Relaxed structures from a DFT study of a Ge dangling bond (backed by two Si and one Ge) near the interface of SiO2 on relaxed Si0.5Ge0.5(001)

They can include metastable forms and reference structures, such as a clean host or a free molecule. Learned potentials proposed many of the starting structures, and made any amorphous part.

A reaction's end (Ge47H5O72Si89, net moment 1 μB), relaxed in r2SCAN:
213
Lattice="11.1006 0 0 0 11.1006 0 0.0499 0.6202 30.3851" pbc="T T T"
O 10.417 5.535 0.113
O 10.945 0.376 0.331
O 5.405 9.21 0.434
Ge 6.619 1.178 0.531
O 3.516 10.929 0.45
Ge 1.639 7.358 0.551
Si 4.688 4.803 0.696
Si 6.615 6.303 0.744
Si 0.964 1.478 0.799
Si 9.911 10.297 0.817
Si 9.52 4.445 0.915
Si 5.863 8.309 1.727
Si 2.7 0.314 1.825
Ge 5.605 2.947 1.922
Si 2.848 5.758 1.883
Ge 0.063 8.591 1.964
Si 8.215 0.18 2.053
Ge 10.982 3.042 2.113
Si 8.189 5.646 2.33
Ge 4.234 7.192 3.237
Ge 4.113 1.589 3.292
Si 1.455 4.389 3.32
Si 6.979 9.751 3.317
Si 1.518 9.907 3.317
Ge 9.703 7.176 3.382
Ge 9.593 1.581 3.463
Si 6.922 4.171 3.556
Ge 0.028 0.135 4.71
Si 2.78 2.992 4.718
Ge 0.029 5.723 4.729
Ge 5.503 5.684 4.747
Si 2.852 8.539 4.704
Ge 5.524 11.187 4.651
Si 8.355 8.533 4.792
Si 8.319 2.926 4.929
Ge 1.423 1.57 6.108
Si 4.109 4.337 6.149
Ge 1.458 7.132 6.102
Ge 6.979 7.082 6.124
Si 4.153 9.886 6.124
Si 9.724 9.891 6.146
Ge 6.927 1.463 6.161
Si 9.727 4.353 6.164
Ge 0.032 2.977 7.527
Ge 5.543 2.955 7.513
Si 2.76 5.698 7.521
Si 8.34 5.692 7.528
Ge 0.037 8.528 7.522
Ge 5.572 8.529 7.504
Si 2.785 11.245 7.5
Si 8.341 11.213 7.536
Ge 9.705 1.548 8.9
Ge 4.131 1.551 8.913
Si 1.423 4.337 8.919
Si 6.982 4.313 8.9
Ge 4.146 7.108 8.885
Ge 9.697 7.108 8.908
Si 1.443 9.89 8.916
Si 6.978 9.872 8.914
Si 2.79 2.981 10.291
Si 8.355 2.959 10.283
Ge 5.556 5.686 10.271
Ge 11.095 5.672 10.299
Si 2.8 8.511 10.292
Si 8.321 8.516 10.286
Ge 0.028 11.248 10.308
Ge 5.577 11.249 10.299
Si 9.681 9.873 11.649
Ge 1.447 1.59 11.705
Ge 7.003 1.578 11.699
Si 4.147 4.336 11.673
Si 9.693 4.303 11.693
Ge 1.433 7.072 11.671
Ge 6.96 7.102 11.677
Si 4.17 9.875 11.669
Si 8.31 5.668 13.037
Ge 11.069 8.479 12.997
Si 2.843 11.259 13.038
Ge 0.03 3 13.122
Ge 5.598 3.045 13.066
Si 2.77 5.642 13.086
Ge 5.538 8.504 13.089
Si 8.366 11.238 13.065
Si 1.388 9.881 14.276
Ge 4.256 1.577 14.433
Ge 9.707 6.999 14.415
Si 7.024 9.841 14.422
Ge 9.703 1.572 14.481
Si 6.935 4.445 14.518
Ge 4.072 7.084 14.471
Si 1.452 4.315 14.575
Si 2.623 8.516 15.729
Si 8.319 3.033 15.809
Si 8.385 8.459 15.772
Ge 0.078 11.212 15.781
Ge 5.711 11.236 15.821
Si 2.823 2.861 15.906
Ge 0.051 5.739 15.97
Ge 5.51 5.835 15.967
Ge 3.745 10.248 16.871
Si 2.006 0.841 16.983
Si 10.189 9.402 16.961
Si 0.834 7.753 17.095
Si 7.134 1.558 17.16
Ge 9.813 4.159 17.332
Si 4.22 4.258 17.254
Si 6.95 7.317 17.267
H 10.803 3.089 17.814
O 8.369 0.921 18.072
O 7.626 6.203 18.234
O 6.374 8.47 18.301
H 3.931 9.864 18.331
Si 5.495 2.629 18.417
O 3.268 5.068 18.372
O 9.792 9.833 18.508
O 1.824 0.733 18.645
O 1.059 7.653 18.744
O 4.323 1.551 18.825
Si 8.796 5.465 19.067
Si 8.909 10.998 19.201
O 0.863 5.185 19.528
Si 2.886 1.543 19.567
O 2.215 2.995 19.631
Si 2.346 4.576 19.616
O 9.829 6.612 19.596
O 6.179 3.096 19.813
Si 0.328 6.687 19.818
Si 6.545 9.096 19.787
O 7.58 10.331 19.852
O 9.845 0.666 20.297
O 5.1 9.614 20.336
O 8.106 4.777 20.371
O 7.065 7.96 20.841
Si 6.667 4.21 20.86
O 5.537 5.367 20.889
O 2.951 4.996 21.045
O 3.16 1.018 21.055
O 3.875 7.41 21.086
O 0.668 7.139 21.326
Si 4.173 5.894 21.56
Si 4.31 8.892 21.563
Si 10.407 11.394 21.779
O 3.015 9.718 22.036
O 9.919 9.873 21.997
O 0.908 11.407 22.045
Si 2.506 11.249 22.238
O 6.814 3.48 22.282
Si 6.839 7.935 22.448
O 5.418 8.683 22.753
O 9.73 1.265 22.868
Si 0.534 6.889 22.913
O 6.855 6.419 22.992
O 4.196 5.78 23.174
O 8.005 8.667 23.244
O 11.012 5.443 23.269
Si 9.536 9.093 23.347
O 1.961 7.046 23.638
O 10.612 7.936 23.567
O 3.054 0.633 23.68
Si 6.497 3.06 23.804
O 5.091 2.288 23.931
Si 9.216 1.967 24.224
O 9.73 3.471 24.195
O 7.605 1.99 24.282
Si 3.208 6.316 24.344
Si 10.088 4.985 24.516
Si 7.154 5.921 24.51
O 9.57 10.019 24.634
Si 3.999 1.416 24.74
O 6.537 4.429 24.691
O 8.752 5.874 24.683
O 2.761 5.057 25.236
O 3.948 7.404 25.274
O 3.061 2.463 25.526
O 6.536 7.011 25.544
O 9.76 1.267 25.579
O 4.696 11.535 25.841
O 10.89 5.093 25.907
Si 10.127 10.825 25.875
O 0.633 10.653 26.009
Si 3.148 3.886 26.268
Si 5.199 7.577 26.283
O 5.245 9.128 26.755
O 4.598 4.128 26.937
Si 4.491 10.529 27.111
O 9.452 10.238 27.226
O 2.895 10.31 27.282
Si 1.421 10.919 27.404
O 2.135 3.877 27.5
Si 10.614 5.049 27.492
O 5.002 6.649 27.594
O 1.347 1.395 27.693
O 9.108 5.555 27.826
O 10.798 3.533 28.076
Si 5.17 5.11 28.082
O 0.575 6.068 28.189
Si 1.17 2.871 28.291
O 6.714 4.672 28.251
O 5.003 11.131 28.544
Si 10.144 9.702 28.586
O 0.61 10.164 28.586
O 10.187 8.106 28.756
Si 7.974 5.379 28.964
H 4.057 8.085 28.975
Si 0.153 7.054 29.408
H 3.597 8.513 29.378
O 4.413 4.991 29.51
O 7.428 6.774 29.634
H 7.398 2.305 29.68
O 1.584 2.841 29.846
O 9.316 10.333 29.816
O 8.574 4.425 30.148
Si 5.041 11.264 30.185

A reaction's end (Ge47H5O72Si89, net moment 1 μB), relaxed in r2SCAN:
213
Lattice="11.1006 0 0 0 11.1006 0 0.0499 0.6202 30.3851" pbc="T T T"
O 10.471 5.522 0.119
H 2.635 8.418 0.1
O 10.939 0.381 0.331
Si 4.53 5.358 0.361
O 5.42 9.19 0.4
Ge 6.607 1.196 0.511
O 3.541 10.93 0.465
Ge 1.612 7.388 0.564
Si 0.973 1.47 0.797
Si 6.705 6.316 0.757
Si 9.889 10.319 0.82
Si 9.555 4.43 0.896
Si 5.893 8.32 1.711
Si 2.71 0.318 1.827
Ge 5.598 2.971 1.906
Si 2.781 5.772 1.917
Ge 0.03 8.613 1.974
Si 8.2 0.215 2.06
Ge 10.994 3.029 2.112
Si 8.242 5.624 2.33
Ge 4.229 7.209 3.211
Ge 4.12 1.609 3.284
Si 1.443 4.38 3.338
Si 6.971 9.773 3.314
Si 1.508 9.919 3.315
Ge 9.711 7.188 3.385
Ge 9.589 1.597 3.468
Si 6.914 4.191 3.538
Ge 0.025 0.149 4.714
Ge 5.522 0.095 4.663
Si 2.783 2.994 4.724
Ge 0.026 5.733 4.741
Ge 5.497 5.705 4.727
Si 2.848 8.553 4.696
Si 8.35 8.541 4.786
Si 8.307 2.94 4.927
Ge 1.42 1.58 6.112
Si 4.113 4.35 6.14
Ge 1.466 7.142 6.101
Ge 6.97 7.095 6.117
Si 4.142 9.895 6.128
Si 9.721 9.898 6.142
Ge 6.925 1.474 6.163
Si 9.717 4.365 6.165
Si 2.778 0.154 7.506
Ge 0.027 2.987 7.527
Ge 5.541 2.968 7.513
Si 2.765 5.706 7.52
Si 8.332 5.706 7.527
Ge 0.037 8.535 7.519
Ge 5.567 8.537 7.503
Si 8.341 11.221 7.537
Ge 4.129 1.561 8.912
Ge 9.704 1.556 8.901
Si 1.422 4.347 8.917
Si 6.98 4.323 8.901
Ge 4.145 7.115 8.888
Ge 9.695 7.118 8.905
Si 1.438 9.897 8.918
Si 6.975 9.88 8.912
Si 2.787 2.99 10.291
Si 8.353 2.966 10.283
Ge 5.554 5.693 10.275
Ge 11.093 5.681 10.296
Si 2.798 8.518 10.293
Si 8.319 8.524 10.285
Ge 0.025 11.255 10.311
Ge 5.575 11.258 10.297
Si 9.679 9.879 11.649
Ge 1.447 1.597 11.705
Ge 7.002 1.584 11.699
Si 4.145 4.343 11.674
Si 9.693 4.31 11.692
Ge 1.431 7.078 11.671
Ge 6.96 7.109 11.677
Si 4.169 9.881 11.667
Si 8.31 5.673 13.038
Ge 11.067 8.484 12.997
Si 2.843 11.265 13.038
Ge 0.028 3.006 13.121
Ge 5.596 3.05 13.066
Si 2.768 5.648 13.086
Ge 5.537 8.509 13.088
Si 8.364 11.243 13.065
Si 1.388 9.884 14.275
Ge 4.256 1.581 14.432
Ge 9.706 7.005 14.417
Si 7.024 9.845 14.423
Ge 9.702 1.577 14.479
Si 6.935 4.449 14.518
Ge 4.072 7.089 14.471
Si 1.451 4.32 14.574
Si 2.622 8.52 15.73
Si 8.319 3.036 15.809
Si 8.385 8.462 15.776
Ge 0.077 11.216 15.778
Ge 5.711 11.241 15.821
Si 2.822 2.865 15.904
Ge 0.05 5.743 15.97
Ge 5.51 5.838 15.967
Ge 3.745 10.252 16.869
Si 2.005 0.843 16.979
Si 10.189 9.408 16.963
Si 0.833 7.757 17.095
Si 7.135 1.561 17.16
Ge 9.814 4.16 17.332
Si 4.219 4.26 17.253
Si 6.952 7.315 17.269
H 10.806 3.089 17.807
O 8.368 0.926 18.076
O 7.628 6.198 18.235
O 6.378 8.467 18.305
H 3.934 9.87 18.33
Si 5.494 2.63 18.414
O 3.268 5.067 18.372
O 9.797 9.843 18.511
O 1.821 0.733 18.64
O 1.057 7.653 18.743
O 4.32 1.551 18.817
Si 8.796 5.46 19.069
Si 8.909 11.003 19.206
O 0.864 5.184 19.527
Si 2.884 1.54 19.562
O 2.214 2.992 19.629
Si 2.347 4.573 19.615
O 9.828 6.607 19.598
O 6.175 3.093 19.812
Si 0.328 6.684 19.818
Si 6.55 9.092 19.791
O 7.583 10.329 19.853
O 9.838 0.674 20.306
O 5.103 9.61 20.336
O 8.106 4.768 20.372
O 7.07 7.958 20.846
Si 6.667 4.204 20.861
O 5.542 5.366 20.889
O 3.162 1.009 21.047
O 2.955 4.989 21.044
O 3.876 7.404 21.076
O 0.672 7.137 21.324
Si 4.175 5.89 21.556
Si 4.31 8.884 21.558
Si 10.406 11.4 21.786
O 3.011 9.706 22.025
O 9.908 9.883 22.005
O 0.909 11.399 22.034
Si 2.507 11.238 22.228
O 6.805 3.468 22.28
Si 6.84 7.931 22.453
O 5.415 8.674 22.751
O 9.753 1.278 22.883
Si 0.526 6.878 22.908
O 6.863 6.416 22.999
O 10.98 5.438 23.248
O 4.201 5.781 23.169
O 8.001 8.668 23.252
Si 9.534 9.092 23.351
O 1.948 7.01 23.644
O 10.613 7.936 23.56
O 3.057 0.617 23.669
Si 6.498 3.049 23.806
O 5.099 2.264 23.944
Si 9.226 1.967 24.242
O 9.745 3.469 24.247
O 7.615 1.988 24.28
Si 3.212 6.304 24.345
Si 10.091 4.993 24.525
Si 7.15 5.915 24.52
O 9.575 10.011 24.642
Si 3.998 1.388 24.738
O 6.535 4.421 24.686
O 8.747 5.869 24.706
O 2.807 5.035 25.243
O 3.937 7.41 25.264
O 3.053 2.435 25.52
O 9.754 1.255 25.596
O 6.52 6.999 25.553
O 4.676 11.493 25.837
O 10.931 5.142 25.893
Si 10.124 10.814 25.889
O 0.63 10.646 26.029
Si 3.186 3.853 26.264
Si 5.175 7.551 26.297
O 5.225 9.094 26.794
O 4.654 4.044 26.912
Si 4.477 10.503 27.121
O 9.441 10.224 27.234
O 2.883 10.282 27.316
Si 1.417 10.915 27.423
O 2.189 3.87 27.512
Si 10.667 5.083 27.48
O 4.957 6.585 27.573
O 1.365 1.395 27.698
O 9.166 5.59 27.821
O 10.84 3.559 28.048
Si 5.213 5.051 28.043
O 6.783 4.698 28.173
O 0.623 6.098 28.191
Si 1.198 2.877 28.287
O 4.999 11.132 28.538
Si 10.131 9.702 28.6
O 0.591 10.179 28.606
O 10.186 8.107 28.776
Si 8.017 5.394 28.938
Si 0.174 7.07 29.415
O 4.521 4.872 29.499
O 7.481 6.784 29.629
H 7.408 2.312 29.669
O 1.585 2.844 29.848
O 9.297 10.338 29.824
H 4.211 7.251 30.025
O 8.606 4.429 30.122
Si 5.051 11.256 30.176

A reaction's end (Ge47H5O72Si89, net moment 1 μB), relaxed in HSE06:
213
Lattice="11.1006 0 0 0 11.1006 0 0.0499 0.6202 30.3851" pbc="T T T"
O 10.356 5.554 0.106
O 10.957 0.363 0.352
O 5.397 9.213 0.427
O 3.56 11.034 0.442
Ge 6.664 1.169 0.531
Ge 1.639 7.274 0.488
Si 4.697 4.794 0.725
Si 0.955 1.492 0.792
Si 6.614 6.304 0.754
Si 9.936 10.273 0.827
Si 9.49 4.453 0.925
H 3.098 8.766 1.21
Si 5.883 8.314 1.716
Si 2.717 0.375 1.817
Ge 5.644 2.938 1.924
Si 2.863 5.745 1.905
Ge 0.113 8.568 1.942
H 3.308 8.974 1.913
Si 8.242 0.168 2.06
Ge 10.977 3.056 2.113
Si 8.184 5.661 2.35
Ge 4.136 1.609 3.303
Si 1.463 4.384 3.329
Ge 4.272 7.168 3.259
Si 6.992 9.747 3.313
Si 1.538 9.93 3.304
Ge 9.73 7.185 3.373
Ge 9.605 1.58 3.467
Si 6.942 4.162 3.568
Ge 5.534 11.182 4.648
Ge 0.033 0.127 4.707
Si 2.79 2.994 4.728
Ge 0.037 5.722 4.73
Si 2.869 8.544 4.698
Ge 5.52 5.658 4.765
Si 8.368 8.528 4.787
Si 8.335 2.92 4.938
Ge 1.433 1.56 6.106
Ge 1.47 7.137 6.096
Ge 6.996 7.074 6.122
Si 4.164 9.885 6.126
Si 9.727 9.89 6.145
Ge 6.935 1.458 6.162
Si 4.112 4.331 6.164
Si 9.74 4.352 6.167
Ge 5.55 2.948 7.518
Ge 0.045 2.973 7.525
Si 2.767 5.702 7.522
Si 8.352 5.688 7.531
Ge 0.044 8.528 7.518
Ge 5.586 8.525 7.499
Si 2.795 11.241 7.501
Si 8.349 11.21 7.537
Ge 4.137 1.546 8.917
Ge 9.713 1.548 8.897
Si 1.433 4.336 8.918
Si 6.991 4.31 8.899
Ge 4.155 7.11 8.884
Ge 9.707 7.107 8.908
Si 1.451 9.887 8.913
Si 6.988 9.868 8.912
Si 2.797 2.982 10.29
Si 8.362 2.958 10.279
Ge 5.563 5.684 10.268
Ge 11.103 5.67 10.296
Si 2.807 8.512 10.289
Si 8.328 8.515 10.284
Ge 0.036 11.246 10.304
Ge 5.585 11.244 10.297
Si 9.688 9.872 11.643
Ge 1.453 1.59 11.704
Ge 7.01 1.576 11.694
Si 4.153 4.337 11.669
Si 9.698 4.303 11.688
Ge 1.441 7.071 11.669
Ge 6.965 7.102 11.675
Si 4.174 9.873 11.665
Si 8.316 5.665 13.031
Ge 11.073 8.478 12.993
Si 2.85 11.257 13.033
Ge 0.032 3.001 13.117
Ge 5.604 3.045 13.059
Si 2.778 5.641 13.082
Ge 5.539 8.502 13.087
Si 8.373 11.235 13.057
Si 1.396 9.88 14.269
Ge 4.26 1.577 14.424
Ge 9.708 7 14.411
Si 7.03 9.842 14.413
Ge 9.704 1.572 14.473
Si 6.943 4.443 14.511
Ge 4.073 7.086 14.472
Si 1.456 4.319 14.566
Si 2.619 8.519 15.728
Si 8.323 3.031 15.805
Si 8.384 8.46 15.765
Ge 0.086 11.214 15.764
Ge 5.716 11.24 15.809
Si 2.826 2.864 15.889
Ge 0.051 5.74 15.961
Ge 5.519 5.832 15.959
Si 10.19 9.408 16.942
Ge 3.747 10.255 16.859
Si 2.012 0.849 16.966
Si 0.826 7.756 17.09
Si 7.131 1.563 17.156
Si 4.219 4.255 17.238
Ge 9.827 4.149 17.324
Si 6.959 7.309 17.265
H 10.818 3.076 17.798
O 8.352 0.927 18.08
O 7.654 6.191 18.209
O 6.381 8.442 18.314
H 3.938 9.871 18.321
Si 5.484 2.629 18.406
O 3.276 5.068 18.354
O 9.788 9.847 18.482
O 1.821 0.754 18.625
O 1.036 7.654 18.739
O 4.316 1.547 18.807
Si 8.802 5.446 19.06
Si 8.904 10.996 19.192
O 0.877 5.19 19.517
Si 2.883 1.551 19.552
O 2.229 3.007 19.622
Si 2.361 4.586 19.603
O 9.829 6.584 19.609
O 6.144 3.107 19.806
Si 0.325 6.68 19.819
Si 6.547 9.085 19.792
O 7.585 10.314 19.841
O 9.839 0.655 20.292
O 8.093 4.754 20.35
O 5.101 9.612 20.323
Si 6.66 4.199 20.857
O 5.547 5.366 20.928
O 7.056 7.97 20.868
O 3.149 1.028 21.04
O 2.966 5.013 21.026
O 3.895 7.421 21.104
O 0.663 7.129 21.328
Si 4.176 5.903 21.573
Si 4.314 8.912 21.561
Si 10.405 11.395 21.773
O 3.016 9.736 22.021
O 9.921 9.879 22.009
O 0.904 11.413 22.032
Si 2.501 11.262 22.226
O 6.823 3.455 22.269
Si 6.823 7.968 22.472
O 5.413 8.736 22.758
O 9.731 1.267 22.857
Si 0.517 6.89 22.914
O 6.81 6.463 23.036
O 4.161 5.789 23.184
O 10.989 5.449 23.27
O 7.994 8.696 23.259
Si 9.53 9.103 23.355
O 10.587 7.931 23.558
O 3.042 0.648 23.669
O 1.934 7.058 23.654
Si 6.501 3.042 23.791
O 5.109 2.248 23.914
Si 9.223 1.964 24.214
O 9.729 3.468 24.174
O 7.615 1.987 24.284
Si 3.18 6.324 24.357
Si 10.059 4.983 24.505
Si 7.116 5.914 24.53
Si 3.999 1.411 24.731
O 6.511 4.414 24.668
O 8.716 5.856 24.676
O 9.581 10.012 24.65
O 2.728 5.061 25.236
O 3.928 7.393 25.3
O 3.091 2.483 25.513
O 9.78 1.268 25.563
O 6.498 6.962 25.604
O 4.665 11.523 25.841
O 10.845 5.085 25.901
Si 10.137 10.83 25.881
O 0.639 10.64 26.022
Si 3.133 3.898 26.265
Si 5.167 7.569 26.325
O 5.239 9.128 26.762
O 4.561 4.179 26.958
Si 4.487 10.525 27.119
O 9.455 10.266 27.236
O 2.897 10.285 27.316
Si 1.426 10.899 27.417
O 2.102 3.858 27.479
Si 10.57 5.008 27.48
O 1.359 1.374 27.697
O 4.944 6.688 27.663
O 9.07 5.511 27.832
O 10.767 3.486 28.036
Si 5.125 5.142 28.12
O 0.527 6.016 28.187
Si 1.146 2.852 28.271
O 6.666 4.691 28.282
O 5.012 11.137 28.542
Si 10.144 9.699 28.583
O 0.609 10.15 28.595
O 10.181 8.1 28.71
Si 7.945 5.369 28.981
Si 0.105 7.024 29.379
O 4.383 4.991 29.549
H 7.446 2.296 29.682
O 7.43 6.772 29.652
O 1.541 2.851 29.827
O 9.332 10.311 29.829
O 8.545 4.419 30.167
Si 5.066 11.281 30.181

A reaction's end (Ge47H5O72Si89, net moment 1 μB), relaxed in HSE06:
213
Lattice="11.1006 0 0 0 11.1006 0 0.0499 0.6202 30.3851" pbc="T T T"
O 3.798 0.414 0.007
H 2.765 8.318 0.005
O 10.506 5.551 0.211
O 10.976 0.332 0.378
Ge 6.846 1.2 0.504
Ge 1.731 7.329 0.539
O 5.241 9.38 0.477
Si 4.727 4.797 0.731
Si 6.601 6.376 0.747
Si 0.985 1.452 0.778
Si 9.543 4.466 0.939
Si 9.961 10.247 0.863
Si 2.968 0.392 1.451
Si 5.792 8.403 1.687
H 2.882 10.04 1.792
Ge 5.69 2.921 1.899
Si 2.876 5.734 1.919
Ge 0.128 8.552 1.984
Si 8.282 0.148 2.105
Ge 11 3.006 2.134
Si 8.181 5.682 2.329
Ge 4.13 1.559 3.221
Ge 4.212 7.236 3.239
Si 1.458 4.382 3.326
Si 6.966 9.749 3.313
Ge 9.719 7.18 3.382
Ge 9.592 1.592 3.508
Si 6.92 4.197 3.55
Si 1.315 9.848 3.575
Ge 5.509 11.183 4.635
Si 2.79 2.96 4.673
Ge 0.022 5.711 4.736
Ge 5.482 5.702 4.735
Si 2.831 8.537 4.763
Si 8.343 8.525 4.786
Ge 11.016 0.153 4.859
Si 8.295 2.948 4.938
Ge 1.437 1.572 6.12
Si 4.089 4.324 6.124
Ge 1.437 7.111 6.133
Ge 6.973 7.072 6.122
Si 4.152 9.894 6.14
Ge 6.902 1.465 6.156
Si 9.721 4.351 6.175
Si 9.633 9.872 6.225
Ge 0.032 2.976 7.531
Ge 5.524 2.959 7.507
Si 2.748 5.669 7.527
Si 8.332 5.687 7.534
Ge 5.568 8.524 7.505
Ge 11.112 8.519 7.541
Si 2.781 11.243 7.515
Si 8.277 11.217 7.579
Ge 9.692 1.546 8.898
Ge 4.118 1.557 8.921
Si 1.409 4.33 8.936
Si 6.969 4.309 8.897
Ge 4.132 7.098 8.876
Ge 9.676 7.102 8.925
Si 1.429 9.886 8.918
Si 6.938 9.868 8.946
Si 2.775 2.978 10.301
Si 8.343 2.959 10.279
Ge 5.544 5.683 10.267
Ge 11.08 5.668 10.307
Si 2.786 8.504 10.286
Si 8.301 8.516 10.296
Ge 11.114 11.245 10.307
Ge 5.546 11.251 10.318
Si 9.668 9.871 11.647
Ge 1.433 1.584 11.709
Ge 6.993 1.576 11.697
Si 4.136 4.336 11.67
Si 9.676 4.3 11.693
Ge 1.422 7.07 11.672
Ge 6.942 7.098 11.681
Si 4.143 9.868 11.673
Si 8.298 5.664 13.034
Ge 11.054 8.478 12.994
Si 2.825 11.251 13.041
Ge 5.588 3.045 13.059
Ge 11.115 2.999 13.119
Si 2.762 5.64 13.081
Ge 5.519 8.502 13.089
Si 8.355 11.235 13.058
Si 1.373 9.876 14.274
Ge 4.246 1.572 14.421
Ge 9.69 7.001 14.411
Si 7.014 9.841 14.413
Ge 9.688 1.569 14.472
Si 6.927 4.442 14.511
Ge 4.056 7.083 14.473
Si 1.442 4.317 14.562
Si 2.604 8.516 15.726
Si 8.309 3.029 15.798
Si 8.371 8.464 15.768
Ge 0.067 11.213 15.767
Ge 5.704 11.239 15.81
Si 2.814 2.862 15.883
Ge 0.039 5.74 15.953
Ge 5.508 5.833 15.957
Ge 3.734 10.252 16.855
Si 1.999 0.846 16.956
Si 10.176 9.41 16.952
Si 0.813 7.755 17.085
Si 7.127 1.56 17.154
Si 4.216 4.247 17.227
Ge 9.819 4.145 17.308
Si 6.946 7.312 17.263
H 10.809 3.071 17.782
O 8.353 0.934 18.08
O 7.648 6.192 18.199
O 3.273 5.062 18.34
O 6.37 8.44 18.318
H 3.92 9.868 18.317
Si 5.478 2.62 18.398
O 9.782 9.852 18.494
O 1.808 0.749 18.615
O 1.035 7.642 18.731
O 4.31 1.533 18.785
Si 8.798 5.44 19.041
Si 8.894 11.003 19.199
Si 2.88 1.538 19.537
O 0.87 5.167 19.483
O 2.237 2.997 19.616
Si 2.358 4.575 19.585
O 9.827 6.574 19.595
O 6.129 3.091 19.805
Si 0.325 6.657 19.798
Si 6.537 9.09 19.792
O 7.568 10.325 19.835
O 9.815 0.66 20.314
O 8.091 4.741 20.325
O 5.09 9.614 20.325
Si 6.663 4.187 20.843
O 5.548 5.353 20.918
O 7.058 7.986 20.872
O 3.151 1.005 21.019
O 2.96 5.015 21.004
O 3.9 7.416 21.096
O 0.68 7.08 21.308
Si 4.176 5.894 21.555
Si 4.306 8.907 21.561
Si 10.396 11.397 21.789
O 3.003 9.724 22.023
O 9.922 9.878 22.024
O 0.899 11.415 22.017
Si 2.494 11.255 22.21
O 6.861 3.448 22.253
Si 6.82 7.981 22.476
O 5.404 8.736 22.761
O 9.743 1.267 22.89
Si 0.505 6.826 22.887
O 6.816 6.469 23.02
O 10.981 5.381 23.241
O 4.157 5.768 23.163
O 7.98 8.723 23.274
Si 9.534 9.07 23.352
O 10.542 7.85 23.496
O 3.03 0.661 23.646
O 1.909 7 23.652
Si 6.512 3.033 23.768
O 5.122 2.234 23.856
Si 9.247 1.942 24.267
O 7.639 2.012 24.299
O 9.823 3.42 24.326
Si 3.172 6.281 24.34
Si 10.083 4.972 24.522
Si 7.11 5.893 24.506
O 6.478 4.406 24.64
O 8.705 5.796 24.646
Si 4.024 1.398 24.69
O 9.669 9.922 24.677
O 2.757 5.007 25.22
O 3.915 7.356 25.278
O 3.149 2.444 25.541
O 9.764 1.183 25.594
O 6.496 6.934 25.586
O 4.724 11.481 25.745
O 10.876 5.237 25.897
Si 10.19 10.764 25.905
O 0.699 10.622 26.051
Si 3.169 3.869 26.277
Si 5.159 7.541 26.292
O 5.235 9.101 26.694
O 4.592 4.167 26.976
Si 4.57 10.533 27.056
O 9.517 10.192 27.26
O 2.982 10.408 27.379
Si 1.47 10.927 27.448
O 2.125 3.848 27.478
Si 10.595 5.102 27.474
O 4.937 6.688 27.646
O 1.292 1.396 27.713
O 9.099 5.624 27.826
O 10.755 3.554 27.965
Si 5.146 5.153 28.124
O 0.58 6.039 28.237
Si 1.111 2.889 28.256
O 6.701 4.746 28.287
O 5.281 11.115 28.402
Si 10.205 9.681 28.627
O 0.671 10.142 28.62
O 10.243 8.091 28.817
Si 7.973 5.456 28.971
Si 0.205 7.036 29.458
O 4.404 5.011 29.553
H 7.732 2.375 29.748
O 7.432 6.845 29.65
O 1.443 2.911 29.825
O 9.367 10.31 29.851
Si 5.254 11.401 30.015
O 8.609 4.51 30.136
